Relaxed surfaces of Zn2InTe2Sb (Imm2)

Miller indices refer to the conventional cell with roughly a = 4.4 Å, b = 13.2 Å, c = 6.2 Å. A slab's termination, or an adsorbate's site, needn't be the most stable one. Unless it was free, the lattice is the bulk crystal's, which may come from another functional.

A (010) slab (2 In, 2 Sb, 4 Te and 4 Zn atoms), relaxed in r2SCAN+rVV10:
12
Lattice="4.4379 0 0 0 6.1854 0 0 0 25.5942" pbc="T T F"
Te 0 1.589 6.996
Zn 2.219 2.789 7.753
In 0 0.066 9.379
Sb 2.219 4.621 9.537
Te 0 1.708 11.736
Zn 2.219 3.225 11.733
Zn 0 0.132 13.861
Te 2.219 4.801 13.858
Sb 0 1.528 16.057
In 2.219 3.159 16.215
Zn 0 5.881 17.841
Te 2.219 4.681 18.598

A (132) slab (5 In, 5 Sb, 10 Te and 10 Zn atoms), relaxed in r2SCAN+rVV10 with the first 6 atoms held:
30
Lattice="7.648 0 0 -0.0739 10.8182 0 0 0 23.3468" pbc="T T F"
In 4.48 3.692 11.64
Sb 4.501 6.452 11.572
Zn 1.938 0.043 11.7
Te 1.802 2.721 11.676
Zn 6.962 7.255 11.685
Te 7.024 9.934 11.775
Sb 6.89 10.138 6.844
Te 4.219 6.378 7.143
Te 1.833 2.839 7.175
Zn 1.526 0.319 7.78
In 6.671 7.565 7.759
Zn 4.093 3.855 7.863
In 5.822 0.022 9.336
Sb 5.839 2.797 9.393
Zn 0.664 3.592 9.404
Zn 3.202 7.242 9.45
Te 3.037 9.924 9.473
Te 0.704 6.291 9.595
Te 0.572 6.271 13.817
Sb 3.224 10.09 13.771
In 3.217 7.323 13.891
Zn 5.763 0.053 13.956
Te 5.811 2.727 13.973
Zn 0.746 3.56 14.061
Zn 6.643 7.517 15.452
In 1.673 0.512 15.614
Zn 4.021 3.829 15.56
Te 4.464 6.361 16.236
Te 6.821 9.985 16.188
Sb 1.717 3.119 16.451

A (100) slab (5 In, 5 Sb, 10 Te and 10 Zn atoms), relaxed in r2SCAN+rVV10:
30
Lattice="6.1854 0 0 0 13.267 0 0 0 23.2158" pbc="T T F"
Sb 1.614 0 6.725
Te 1.626 4.298 7.072
Te 1.626 8.969 7.072
Zn 0.367 2.034 7.687
Zn 0.367 11.233 7.687
In 0.309 6.633 7.756
In 2.851 0 9.223
Zn 2.998 4.38 9.348
Zn 2.998 8.887 9.348
Te 4.606 2.279 9.425
Sb 4.315 6.633 9.4
Te 4.606 10.988 9.425
Sb 1.383 0 11.608
Zn 6.111 2.143 11.608
Te 1.519 4.314 11.608
In 6.034 6.633 11.608
Te 1.519 8.953 11.608
Zn 6.111 11.123 11.608
Te 4.606 2.279 13.791
Sb 4.315 6.633 13.815
Te 4.606 10.988 13.791
Zn 2.998 4.38 13.868
Zn 2.998 8.887 13.868
In 2.851 0 13.992
Zn 0.367 2.034 15.529
In 0.309 6.633 15.46
Zn 0.367 11.233 15.529
Te 1.626 4.298 16.144
Te 1.626 8.969 16.144
Sb 1.614 0 16.491
